Relaxed point defects in MgZn3O4 (Pmc21)

Each is one defect in a periodic cell, named by the atoms that it adds and removes. Nearby atoms may have rearranged, and its site needn't be the most stable one. Unless it was free, the lattice is the bulk crystal's, which may come from another functional.

Mg in place of one O atom (Mg25O95Zn72, charge +4), relaxed in r2SCAN+rVV10:
192
Lattice="0 0 -10.3342 9.7194 0 -5.1671 0 -22.3957 0" pbc="T T T"
O 6.495 -20.567 -13.597
O 8.117 -17.764 -13.571
O 6.477 -3.743 -13.575
O 8.107 -0.954 -13.588
O 6.527 -14.896 -13.479
O 8.29 -12.075 -13.516
O 8.079 -6.563 -13.532
O 6.486 -9.343 -13.436
Mg 8.114 -21.485 -12.976
Zn 6.497 -18.74 -12.966
Zn 8.095 -4.628 -12.957
Mg 6.483 -1.861 -12.985
Zn 8.09 -15.986 -12.901
Zn 4.908 -15.942 -12.891
Zn 6.457 -7.423 -12.87
Zn 9.685 -7.357 -12.889
Zn 6.51 -13.07 -12.842
Zn 4.877 -10.23 -12.768
Zn 8.026 -10.188 -12.688
Zn 9.355 -13.386 -12.531
Zn 1.84 -12.252 -11.074
O 1.634 -21.454 -11.003
O 4.875 -21.454 -11.003
O 8.116 -21.473 -11.003
O 3.247 -18.657 -10.99
O 6.512 -18.675 -10.99
O 3.436 -13.17 -10.963
O 4.854 -4.687 -10.985
O 8.103 -4.684 -10.989
O 1.637 -4.613 -10.99
O 6.486 -1.858 -11.014
O 3.254 -1.835 -11.014
O 4.913 -15.886 -10.932
O 1.622 -15.818 -10.896
O 8.151 -15.841 -10.939
O 6.57 -13.052 -10.885
O 3.213 -7.5 -10.88
O 6.481 -7.501 -10.91
O 4.824 -10.274 -10.806
O 8.09 -10.261 -10.769
O 1.483 -10.351 -10.686
Mg 6.501 -20.558 -10.398
Mg 3.253 -20.545 -10.401
Zn 1.634 -17.763 -10.363
Zn 4.886 -17.804 -10.377
Zn 8.116 -17.772 -10.359
Zn 3.264 -3.667 -10.38
Zn 6.476 -3.703 -10.402
Mg 1.63 -0.927 -10.394
Mg 4.873 -0.928 -10.394
Mg 8.111 -0.947 -10.397
Zn 3.294 -15.041 -10.297
Zn 6.518 -14.985 -10.318
Zn 0.015 -14.936 -10.277
Zn 4.939 -12.139 -10.258
Zn 4.869 -6.506 -10.338
Zn 8.091 -6.5 -10.349
Zn 1.685 -6.392 -10.298
Zn 3.201 -9.322 -10.227
Zn 6.434 -9.292 -10.189
Zn 8.091 -12.096 -10.119
Zn 9.651 -9.269 -10.103
Mg 0.039 -11.21 -9.464
O 0.014 -20.561 -8.423
O 3.248 -20.562 -8.429
O 6.496 -20.564 -8.427
O 4.872 -17.778 -8.403
O 1.628 -17.737 -8.389
O 8.117 -17.732 -8.385
O 0.028 -9.513 -8.367
O 4.898 -6.535 -8.37
O 8.08 -6.52 -8.385
O 0.001 -3.757 -8.417
O 3.239 -3.753 -8.401
O 6.473 -3.717 -8.425
O 1.626 -0.952 -8.42
O 4.861 -0.942 -8.421
O 8.109 -0.944 -8.424
O 3.232 -14.951 -8.326
O 6.482 -14.956 -8.349
O 0.013 -14.939 -8.311
O 4.827 -12.116 -8.285
O 3.231 -9.335 -8.258
O 1.622 -6.591 -8.338
O 6.48 -9.351 -8.222
O 8.083 -12.111 -8.146
O 9.681 -9.286 -8.136
Mg 1.632 -21.484 -7.808
Mg 4.87 -21.474 -7.81
Mg 8.116 -21.479 -7.807
Zn 0.019 -18.732 -7.788
Zn 3.243 -18.732 -7.8
Zn 6.504 -18.734 -7.8
Zn 4.889 -15.981 -7.765
Zn 6.451 -13.134 -7.754
Zn 1.617 -4.635 -7.782
Zn 4.878 -4.624 -7.793
Zn 8.086 -4.606 -7.808
Mg 0.007 -1.871 -7.822
Mg 3.246 -1.865 -7.817
Mg 6.484 -1.846 -7.819
Zn 1.621 -15.947 -7.709
Zn 8.085 -15.938 -7.7
Zn 9.663 -13.118 -7.667
Zn 3.307 -7.361 -7.718
Zn 6.497 -7.419 -7.705
Zn 4.85 -10.243 -7.635
Zn 8.067 -10.23 -7.555
Zn 3.549 -13.296 -7.518
Zn 1.645 -9.696 -7.327
O 0.009 -1.868 -5.85
O 1.631 -21.47 -5.835
O 4.871 -21.454 -5.837
O 8.117 -21.455 -5.835
O 0.009 -18.673 -5.812
O 3.241 -18.677 -5.822
O 6.503 -18.659 -5.823
O 1.603 -15.866 -5.752
O 4.837 -15.893 -5.8
O 6.278 -13.18 -5.779
O 0.011 -7.525 -5.774
O 3.243 -7.511 -5.758
O 9.718 -7.226 -5.785
O 1.621 -4.686 -5.816
O 4.86 -4.694 -5.817
O 8.076 -4.601 -5.832
O 3.249 -1.86 -5.846
O 6.478 -1.832 -5.848
O 8.117 -15.813 -5.733
O 3.175 -13.069 -5.657
O 4.882 -10.259 -5.669
O 6.506 -7.505 -5.736
O 0.002 -13.057 -5.547
O 8.226 -10.353 -5.528
O 1.602 -10.246 -5.519
Mg 0.012 -20.56 -5.228
Mg 3.248 -20.558 -5.228
Mg 6.496 -20.549 -5.234
Zn 1.63 -17.794 -5.189
Zn 4.866 -17.808 -5.205
Zn 8.123 -17.765 -5.211
Zn 7.808 -12.315 -5.226
Zn 9.677 -8.967 -5.243
Zn 1.635 -6.501 -5.177
Zn 4.869 -6.511 -5.164
Zn 8.021 -6.383 -5.154
Zn 0.001 -3.708 -5.22
Zn 3.244 -3.705 -5.224
Zn 6.446 -3.664 -5.219
Zn 9.717 -3.67 -5.232
Mg 1.625 -0.945 -5.229
Mg 4.86 -0.926 -5.227
Mg 8.104 -0.928 -5.227
Zn 6.436 -15.07 -5.107
Zn 3.233 -15.049 -5.123
Zn 4.797 -12.098 -5.077
Zn 6.509 -9.316 -5.062
Zn 0.028 -15.042 -5.003
Zn 1.615 -12.125 -4.961
Zn 3.315 -9.28 -4.984
O 0.014 -20.554 -3.257
O 3.254 -20.551 -3.257
O 1.629 -0.943 -3.256
O 4.867 -0.942 -3.254
O 1.633 -17.731 -3.217
O 4.89 -17.743 -3.231
O 3.269 -14.998 -3.173
O 4.858 -6.555 -3.197
O 1.652 -6.529 -3.213
O 0.002 -3.737 -3.244
O 3.251 -3.73 -3.248
O 0.01 -14.933 -3.056
O 4.955 -12.083 -3.127
O 3.249 -9.332 -3.03
O 1.665 -12.132 -2.901
Mg 0.009 -1.856 -2.652
Mg 3.249 -1.854 -2.651
Mg 1.635 -21.475 -2.641
Mg 4.873 -21.475 -2.641
Zn 0.018 -18.721 -2.626
Zn 3.257 -18.715 -2.634
Zn 3.444 -13.189 -2.649
Zn 0.003 -7.294 -2.594
Zn 1.631 -4.611 -2.632
Zn 4.857 -4.64 -2.628
Zn 1.644 -15.939 -2.523
Zn 1.608 -10.147 -2.492
Zn 3.247 -7.388 -2.512
O 0.007 -1.831 -0.683
O 0.019 -18.657 -0.65
O 0.017 -12.903 -0.365
Mg 0.015 -20.545 -0.06

Mg in place of one O atom (Mg25O95Zn72, charge +3, atomic moments summing to 0.5 μB), loosely relaxed in r2SCAN+rVV10:
192
Lattice="0 0 -10.3342 9.7194 0 -5.1671 0 -22.3957 0" pbc="T T T"
Zn 9.647 -9.312 -15.428
O 6.48 -20.564 -13.587
O 8.101 -17.749 -13.59
O 7.951 -6.477 -13.563
O 6.445 -3.724 -13.554
O 8.099 -0.957 -13.564
O 6.502 -14.913 -13.548
O 8.167 -12.103 -13.48
O 6.505 -9.357 -13.453
O 9.715 -3.765 -13.533
Mg 8.099 -21.473 -12.965
Zn 6.475 -18.704 -12.981
Zn 9.715 -18.714 -12.978
Zn 8.088 -15.926 -12.952
Zn 9.512 -7.312 -13.008
Mg 6.469 -1.848 -12.957
Zn 9.648 -13.191 -12.861
Zn 6.501 -13.083 -12.903
Zn 6.405 -7.474 -12.886
Zn 8.056 -4.592 -12.919
Zn 4.9 -10.301 -12.817
Zn 8.128 -10.251 -12.811
O 1.622 -21.473 -10.988
O 4.864 -21.475 -10.987
O 8.105 -21.471 -10.991
O 3.243 -18.68 -11.002
O 6.493 -18.684 -11.003
O 1.614 -15.873 -10.979
O 4.876 -15.882 -10.988
O 8.102 -15.852 -10.985
O 4.873 -4.668 -10.981
O 8.126 -4.712 -10.95
O 3.243 -1.867 -10.979
O 6.49 -1.867 -10.984
O 3.289 -13.114 -10.926
O 6.488 -13.067 -10.934
O 6.532 -7.505 -10.924
O 1.616 -4.69 -10.901
O 4.861 -10.287 -10.847
O 8.102 -10.287 -10.85
O 3.257 -7.465 -10.826
Zn 1.617 -12.396 -10.452
O 1.622 -10.397 -10.536
Mg 3.243 -20.547 -10.392
Mg 6.485 -20.548 -10.391
Zn 1.617 -17.777 -10.398
Zn 4.873 -17.776 -10.406
Zn 8.106 -17.754 -10.401
Zn 3.254 -15.038 -10.363
Zn 6.476 -14.971 -10.354
Zn 4.943 -6.49 -10.373
Zn 3.254 -3.709 -10.36
Zn 6.5 -3.713 -10.37
Mg 1.622 -0.938 -10.37
Mg 4.866 -0.94 -10.371
Mg 8.105 -0.932 -10.371
Zn 4.887 -12.173 -10.281
Zn 8.099 -12.184 -10.295
Zn 3.311 -9.305 -10.261
Zn 6.482 -9.344 -10.259
Zn 1.618 -6.509 -10.265
Zn 8.144 -6.544 -10.328
Zn 9.717 -3.693 -10.346
Zn 9.657 -9.438 -10.093
O 0.001 -20.571 -8.419
O 3.241 -20.569 -8.42
O 6.479 -20.562 -8.419
O 1.618 -17.759 -8.421
O 4.856 -17.744 -8.426
O 8.089 -17.734 -8.424
O 0.013 -14.951 -8.392
O 3.218 -14.948 -8.389
O 6.452 -14.91 -8.383
O 9.709 -14.941 -8.377
O 8.167 -6.569 -8.363
O 5.007 -6.479 -8.395
O 3.238 -3.767 -8.373
O 6.51 -3.725 -8.391
O 1.622 -0.959 -8.396
O 4.862 -0.958 -8.396
O 8.108 -0.943 -8.396
O 4.79 -12.099 -8.306
O 8.083 -12.129 -8.328
Mg 1.617 -10.592 -8.339
O 6.448 -9.351 -8.286
O 1.617 -6.634 -8.252
O 0.106 -9.318 -8.22
O 3.127 -9.317 -8.219
Mg 1.622 -21.475 -7.795
Mg 4.861 -21.474 -7.798
Mg 8.102 -21.463 -7.796
Zn 3.244 -18.711 -7.816
Zn 6.476 -18.703 -7.812
Zn 9.711 -18.69 -7.816
Zn 1.615 -15.942 -7.772
Zn 4.866 -15.922 -7.786
Zn 8.068 -15.897 -7.799
Zn 9.683 -13.113 -7.76
Zn 3.441 -7.308 -7.839
Zn 1.617 -4.656 -7.753
Zn 8.113 -4.657 -7.786
Zn 4.897 -4.592 -7.757
Mg 0.001 -1.866 -7.792
Mg 3.241 -1.869 -7.794
Mg 6.492 -1.85 -7.79
Zn 3.309 -13.188 -7.691
Zn 6.461 -13.08 -7.737
Zn 8.05 -10.299 -7.657
Zn 6.559 -7.468 -7.722
Zn 4.826 -10.244 -7.641
Zn 1.621 -8.575 -6.805
O 1.622 -21.47 -5.82
O 4.856 -21.472 -5.824
O 8.097 -21.474 -5.821
O 0.002 -18.677 -5.833
O 3.237 -18.673 -5.836
O 6.465 -18.681 -5.833
O 9.715 -18.684 -5.836
O 1.617 -15.862 -5.811
O 4.847 -15.851 -5.819
O 8.07 -15.886 -5.825
O 0.031 -13.056 -5.765
O 3.21 -13.054 -5.762
O 6.466 -13.072 -5.769
O 9.667 -13.119 -5.765
O 1.619 -10.251 -5.767
O 0.098 -7.577 -5.792
O 3.148 -7.578 -5.791
O 6.438 -7.504 -5.758
O 1.619 -4.676 -5.782
O 4.839 -4.715 -5.786
O 8.087 -4.667 -5.81
O 0.003 -1.863 -5.819
O 3.241 -1.864 -5.821
O 6.474 -1.868 -5.817
O 4.854 -10.288 -5.681
O 8.094 -10.289 -5.685
O 9.709 -7.473 -5.661
Mg 0.002 -20.543 -5.221
Mg 3.241 -20.539 -5.223
Mg 6.475 -20.547 -5.224
Zn 1.618 -17.762 -5.224
Zn 4.853 -17.75 -5.229
Zn 8.092 -17.779 -5.235
Zn 0.002 -14.987 -5.172
Zn 3.23 -14.985 -5.171
Zn 6.472 -14.975 -5.185
Zn 9.69 -15.042 -5.198
Zn 4.824 -6.549 -5.159
Zn 8.032 -6.491 -5.205
Zn 3.244 -3.697 -5.186
Zn 6.464 -3.712 -5.197
Zn 9.701 -3.708 -5.182
Mg 1.623 -0.933 -5.202
Mg 4.858 -0.934 -5.203
Mg 8.096 -0.939 -5.204
Zn 4.864 -12.184 -5.119
Zn 8.068 -12.178 -5.123
Zn 1.619 -12.135 -5.088
Zn 6.473 -9.344 -5.093
Zn 1.623 -6.432 -5.036
Zn 3.298 -9.439 -4.921
O 3.241 -20.553 -3.251
O 4.865 -17.731 -3.253
O 0.001 -20.553 -3.25
O 1.618 -17.74 -3.249
O 3.241 -14.943 -3.207
O 4.873 -12.133 -3.152
O 4.799 -6.573 -3.194
O 0.014 -3.74 -3.202
O 3.219 -3.743 -3.208
O 1.621 -0.946 -3.227
O 4.851 -0.944 -3.229
O 1.618 -12.12 -3.097
O 1.621 -6.553 -3.109
O 0.024 -9.376 -2.987
O 3.21 -9.376 -2.983
Mg 1.621 -21.463 -2.629
Mg 4.857 -21.465 -2.628
Zn 3.245 -18.692 -2.649
Zn 1.614 -15.908 -2.617
Zn 4.882 -15.895 -2.625
Zn 3.27 -13.117 -2.586
Zn 4.839 -4.659 -2.624
Mg 0.003 -1.856 -2.616
Mg 3.237 -1.859 -2.619
Zn 0.019 -7.459 -2.475
Zn 3.225 -7.457 -2.473
Zn 1.615 -4.635 -2.541
Zn 1.616 -10.322 -2.336
O 0 -1.868 -0.641
Mg -0.001 -20.55 -0.056

Zn in place of one O atom (Mg24O95Zn73, charge +2), relaxed in r2SCAN+rVV10:
192
Lattice="0 0 -10.3342 9.7194 0 -5.1671 0 -22.3957 0" pbc="T T T"
O 8.127 -6.57 -13.582
O 6.485 -3.74 -13.58
O 8.101 -0.942 -13.552
O 6.488 -20.535 -13.535
O 8.129 -17.706 -13.503
O 6.501 -14.922 -13.461
O 7.965 -12.095 -13.512
O 6.452 -9.313 -13.542
Zn 6.477 -7.415 -12.963
Zn 8.105 -4.68 -12.991
Mg 6.483 -1.881 -12.958
Mg 8.099 -21.483 -12.926
Zn 6.495 -18.689 -12.911
Zn 9.714 -18.728 -12.895
Zn 8.114 -15.879 -12.883
Zn 4.836 -10.184 -12.878
Zn 8.061 -10.193 -12.915
Zn 4.893 -15.902 -12.842
Zn 6.38 -13.069 -12.835
Zn 9.264 -13.063 -12.591
O 4.866 -21.46 -10.951
O 8.103 -21.462 -10.951
O 1.617 -10.157 -10.985
O 3.244 -7.453 -10.996
O 6.48 -7.459 -10.993
O 1.617 -4.66 -11.012
O 4.859 -4.66 -11.007
O 8.101 -4.671 -11.011
O 6.484 -1.85 -10.986
O 3.243 -1.847 -10.986
O 1.624 -21.461 -10.949
O 3.245 -18.67 -10.921
O 6.489 -18.666 -10.93
O 4.887 -15.861 -10.864
O 8.122 -15.849 -10.92
O 3.214 -13.057 -10.851
O 6.491 -13.068 -10.874
O 4.854 -10.257 -10.912
O 8.091 -10.274 -10.948
O 1.616 -15.859 -10.841
O 9.684 -13.086 -10.754
Zn 1.61 -11.977 -10.548
Zn 1.616 -6.507 -10.397
Zn 4.865 -6.504 -10.386
Zn 8.113 -6.523 -10.401
Zn 3.237 -3.721 -10.393
Zn 6.484 -3.725 -10.396
Zn 9.718 -3.724 -10.398
Mg 8.102 -0.95 -10.359
Mg 1.622 -0.949 -10.358
Mg 4.864 -0.949 -10.359
Mg 3.245 -20.554 -10.342
Mg 6.485 -20.548 -10.343
Zn 1.617 -17.772 -10.319
Zn 4.87 -17.767 -10.316
Zn 8.106 -17.748 -10.322
Zn 3.268 -14.967 -10.336
Zn 6.51 -14.936 -10.267
Zn 4.864 -12.104 -10.31
Zn 3.258 -9.266 -10.324
Zn 6.483 -9.287 -10.343
Zn 9.716 -14.992 -10.192
Zn 8.04 -12.06 -10.201
Zn 1.665 -13.33 -8.532
O 0.003 -20.559 -8.366
O 3.244 -20.556 -8.368
O 9.717 -20.55 -8.363
O 6.476 -20.539 -8.368
O 0.036 -9.429 -8.367
O 3.197 -9.429 -8.359
O 6.493 -9.313 -8.373
O 9.713 -9.32 -8.417
O 1.618 -6.57 -8.427
O 4.829 -6.567 -8.413
O 8.099 -6.533 -8.428
O 0.001 -3.739 -8.416
O 3.228 -3.739 -8.414
O 6.466 -3.74 -8.413
O 9.713 -3.725 -8.417
O 1.62 -0.944 -8.383
O 4.86 -0.942 -8.384
O 8.095 -0.939 -8.383
O 1.619 -17.75 -8.334
O 4.837 -17.712 -8.335
O 8.087 -17.727 -8.343
O 6.456 -14.918 -8.292
O 0.111 -14.794 -8.293
O 3.137 -14.792 -8.287
O 5.003 -12.096 -8.341
O 8.152 -12.092 -8.263
O 9.705 -14.951 -8.234
Mg 1.624 -21.486 -7.756
Mg 4.864 -21.483 -7.757
Mg 8.094 -21.477 -7.759
Zn 1.616 -10.46 -7.823
Zn 0.021 -7.499 -7.801
Zn 3.217 -7.496 -7.799
Zn 6.478 -7.414 -7.795
Zn 9.715 -7.433 -7.802
Zn 1.614 -4.686 -7.826
Zn 4.843 -4.677 -7.821
Zn 8.095 -4.658 -7.819
Mg 0 -1.882 -7.793
Mg 3.24 -1.882 -7.791
Mg 6.478 -1.881 -7.791
Zn 3.244 -18.724 -7.732
Zn 6.469 -18.695 -7.74
Zn 9.697 -18.709 -7.731
Zn 4.855 -15.891 -7.713
Zn 8.062 -15.904 -7.68
Zn 6.6 -13.065 -7.671
Zn 4.889 -10.196 -7.737
Zn 8.111 -10.186 -7.718
Zn 1.616 -15.992 -7.606
Zn 3.777 -13.104 -7.374
O 1.624 -21.46 -5.781
O 4.864 -21.461 -5.782
O 8.098 -21.46 -5.784
O 0.003 -18.675 -5.751
O 3.239 -18.669 -5.753
O 6.471 -18.661 -5.759
O 9.715 -18.676 -5.751
O 4.833 -15.843 -5.75
O 1.616 -10.353 -5.847
O 4.859 -10.28 -5.772
O 8.095 -10.257 -5.751
O 0.007 -7.491 -5.833
O 3.229 -7.49 -5.832
O 6.474 -7.457 -5.824
O 9.712 -7.453 -5.83
O 1.615 -4.674 -5.845
O 4.851 -4.673 -5.841
O 8.094 -4.659 -5.839
O 6.479 -1.851 -5.819
O 0.003 -1.849 -5.82
O 3.241 -1.849 -5.819
O 1.619 -15.874 -5.673
O 8.072 -15.86 -5.703
O 6.463 -13.065 -5.71
O 3.283 -13.093 -5.565
Mg 0.002 -20.558 -5.168
Mg 3.245 -20.553 -5.17
Mg 6.481 -20.546 -5.175
Zn 8.098 -17.764 -5.15
Zn 9.686 -14.957 -5.163
Zn 0.018 -9.334 -5.222
Zn 3.211 -9.333 -5.226
Zn 6.467 -9.287 -5.178
Zn 9.691 -9.267 -5.166
Zn 1.617 -6.523 -5.227
Zn 4.841 -6.523 -5.225
Zn 8.094 -6.505 -5.221
Zn 3.232 -3.726 -5.23
Zn 6.469 -3.725 -5.228
Zn 9.715 -3.72 -5.229
Mg 1.622 -0.949 -5.191
Mg 4.861 -0.949 -5.191
Mg 8.099 -0.949 -5.194
Zn 1.619 -17.789 -5.103
Zn 4.855 -17.743 -5.147
Zn 6.453 -14.934 -5.102
Zn 1.622 -12.135 -5.078
Zn 8.096 -12.104 -5.148
Zn 3.236 -15 -5.006
Zn 4.926 -12.055 -5.006
O 3.236 -9.321 -3.251
O 1.617 -6.537 -3.255
O 4.856 -6.532 -3.255
O 3.247 -20.547 -3.198
O 4.868 -17.726 -3.169
O 3.236 -3.723 -3.249
O 1.621 -0.934 -3.216
O 4.866 -0.937 -3.215
O 1.612 -17.743 -3.136
O 1.624 -12.116 -3.104
O 4.815 -12.096 -3.072
O 3.244 -14.954 -3.05
Zn 1.615 -4.657 -2.659
Zn 4.853 -4.656 -2.654
Mg 1.623 -21.474 -2.59
Mg 4.87 -21.474 -2.591
Zn 3.25 -18.703 -2.569
Zn 1.614 -10.182 -2.633
Zn 3.24 -7.432 -2.637
Mg 0 -1.87 -2.625
Mg 3.242 -1.869 -2.623
Zn 1.609 -15.914 -2.489
Zn 0.016 -13.072 -2.537
Zn 3.228 -13.074 -2.525
O 0.002 -1.845 -0.653
O 0.016 -13.057 -0.536
Mg 0.002 -20.559 -0.006

Zn in place of one O atom (Mg24O95Zn73, charge +4), loosely relaxed in r2SCAN+rVV10:
192
Lattice="0 0 -10.3342 9.7194 0 -5.1671 0 -22.3957 0" pbc="T T T"
Zn 9.676 -9.213 -15.445
O 6.49 -20.556 -13.58
O 8.07 -6.535 -13.575
O 6.477 -3.725 -13.607
O 8.105 -0.946 -13.597
O 8.132 -17.719 -13.521
O 6.536 -14.897 -13.453
O 6.481 -9.345 -13.484
O 9.703 -9.343 -13.478
O 8.104 -12.131 -13.407
Mg 8.109 -21.497 -12.969
Zn 8.09 -4.634 -12.995
Mg 6.482 -1.864 -12.996
Zn 6.498 -18.742 -12.944
Zn 4.952 -15.949 -12.909
Zn 8.08 -15.94 -12.857
Zn 6.468 -7.424 -12.92
Zn 9.685 -7.358 -12.944
Zn 6.447 -13.051 -12.79
Zn 4.876 -10.198 -12.808
Zn 8.078 -10.208 -12.83
Zn 9.322 -13.246 -12.521
O 8.114 -21.465 -10.998
O 1.621 -21.449 -10.993
O 4.863 -21.45 -10.996
O 6.516 -18.691 -10.969
Zn 1.626 -11.873 -11.048
O 6.485 -7.487 -10.956
O 3.262 -7.416 -10.953
O 8.095 -4.666 -11.02
O 1.618 -4.647 -11.027
O 4.867 -4.648 -11.025
O 3.24 -1.84 -11.026
O 6.484 -1.838 -11.027
O 3.239 -18.649 -10.943
O 5.028 -15.943 -10.93
O 8.167 -15.832 -10.908
O 8.088 -10.284 -10.873
O 1.624 -10.046 -10.944
O 1.615 -15.793 -10.786
O 6.463 -13.057 -10.82
O 4.834 -10.299 -10.844
O 3.115 -13.128 -10.696
Mg 3.242 -20.564 -10.381
Mg 6.495 -20.584 -10.384
Zn 3.439 -15.157 -10.415
Zn 1.621 -6.467 -10.383
Zn 4.896 -6.462 -10.372
Zn 8.099 -6.491 -10.38
Zn 3.243 -3.701 -10.423
Zn 6.482 -3.694 -10.417
Mg 8.109 -0.953 -10.4
Mg 1.62 -0.943 -10.399
Mg 4.861 -0.944 -10.403
Zn 4.9 -17.855 -10.331
Zn 1.616 -17.799 -10.31
Zn 8.11 -17.776 -10.341
Zn 6.467 -9.294 -10.281
Zn 9.657 -9.26 -10.287
Zn 3.291 -9.21 -10.277
Zn 6.558 -14.932 -10.25
Zn 4.834 -12.124 -10.209
Zn 8.045 -12.068 -10.161
Zn 1.615 -13.867 -9.393
O 6.472 -20.553 -8.413
O 0.006 -20.549 -8.409
O 3.239 -20.549 -8.409
O 9.718 -20.545 -8.399
O 4.827 -17.718 -8.361
O 8.075 -17.742 -8.37
O 1.621 -6.564 -8.409
O 4.887 -6.536 -8.406
O 8.085 -6.528 -8.414
O -0.001 -3.745 -8.439
O 3.24 -3.745 -8.442
O 6.48 -3.723 -8.44
O 1.622 -0.946 -8.426
O 4.857 -0.946 -8.431
O 8.103 -0.94 -8.427
O 1.621 -17.733 -8.344
O 6.415 -14.895 -8.284
O 0.137 -14.818 -8.344
O 3.089 -14.814 -8.346
O 3.262 -9.344 -8.309
O 6.486 -9.348 -8.316
O 9.66 -9.29 -8.335
O 9.69 -14.973 -8.153
O 4.861 -12.132 -8.239
O 8.123 -12.118 -8.201
Mg 1.623 -21.496 -7.797
Mg 4.855 -21.498 -7.802
Mg 8.097 -21.489 -7.8
Zn 6.459 -18.738 -7.777
Zn 9.695 -18.728 -7.757
Zn 3.274 -7.359 -7.769
Zn 6.491 -7.425 -7.759
Zn 1.62 -4.649 -7.836
Zn 4.868 -4.634 -7.827
Zn 8.098 -4.63 -7.836
Mg 0.003 -1.878 -7.83
Mg 3.24 -1.879 -7.831
Mg 6.481 -1.863 -7.829
Zn 0.009 -18.746 -7.747
Zn 3.236 -18.746 -7.748
Zn 4.867 -15.938 -7.696
Zn 7.993 -15.944 -7.727
Zn 9.675 -13.112 -7.682
Zn 4.888 -10.209 -7.659
Zn 9.693 -7.363 -7.742
Zn 1.613 -16.017 -7.555
Zn 6.523 -13.048 -7.625
Zn 8.093 -10.199 -7.638
Zn 1.622 -9.807 -7.517
Zn 3.638 -13.245 -7.355
O 1.62 -4.676 -5.86
O 4.861 -4.668 -5.853
O 8.088 -4.645 -5.859
O 0.004 -1.857 -5.859
O 3.238 -1.855 -5.861
O 6.479 -1.838 -5.86
O 1.621 -21.458 -5.824
O 4.848 -21.466 -5.831
O 8.1 -21.45 -5.829
O 0.009 -18.667 -5.776
O 3.22 -18.668 -5.777
O 6.436 -18.692 -5.802
O 9.712 -18.648 -5.775
O 7.923 -15.944 -5.752
O 0.006 -7.471 -5.817
O 3.24 -7.473 -5.81
O 6.477 -7.487 -5.793
O 9.698 -7.417 -5.781
O 4.784 -15.831 -5.746
O 6.499 -13.055 -5.655
O 1.62 -10.274 -5.657
O 4.874 -10.284 -5.703
O 8.13 -10.297 -5.675
O 1.614 -15.869 -5.64
O 0.011 -13.074 -5.522
O 3.234 -13.072 -5.522
Zn 0.002 -3.717 -5.253
Zn 3.237 -3.714 -5.256
Zn 9.713 -3.703 -5.25
Mg 0.004 -20.57 -5.205
Mg 3.239 -20.57 -5.206
Mg 6.467 -20.585 -5.217
Zn 8.05 -17.858 -5.155
Zn 4.84 -17.777 -5.18
Zn 9.51 -15.153 -5.242
Zn 1.621 -6.496 -5.205
Zn 4.867 -6.491 -5.207
Zn 8.063 -6.46 -5.207
Zn 6.471 -3.694 -5.25
Mg 1.621 -0.952 -5.234
Mg 4.854 -0.953 -5.233
Mg 8.102 -0.944 -5.235
Zn 1.615 -17.814 -5.096
Zn 6.39 -14.928 -5.084
Zn 3.302 -9.264 -5.115
Zn 6.494 -9.291 -5.114
Zn 0.021 -15.002 -4.954
Zn 3.207 -15.001 -4.958
Zn 1.622 -12.075 -4.955
Zn 4.922 -12.066 -4.989
Zn 8.128 -12.123 -5.042
O 0.002 -3.731 -3.275
O 3.236 -3.735 -3.276
O 1.622 -0.939 -3.26
O 4.859 -0.941 -3.26
O 3.244 -20.545 -3.233
O 4.879 -17.751 -3.208
O 3.3 -9.294 -3.163
O 1.612 -6.553 -3.237
O 4.87 -6.532 -3.242
O 1.616 -17.737 -3.13
O 3.259 -14.974 -2.991
O 4.847 -12.119 -3.03
O 1.625 -12.095 -2.897
Zn 1.616 -4.642 -2.669
Zn 4.859 -4.634 -2.665
Mg 0.003 -1.869 -2.661
Mg 3.24 -1.872 -2.662
Mg 1.622 -21.487 -2.63
Mg 4.865 -21.49 -2.633
Zn 3.254 -18.73 -2.589
Zn 1.619 -9.984 -2.627
Zn 3.252 -7.365 -2.581
Zn 1.615 -15.946 -2.464
Zn 3.297 -13.115 -2.512
O 0.002 -1.843 -0.691
O 0.13 -13.126 -0.36
Mg 0.001 -20.564 -0.047
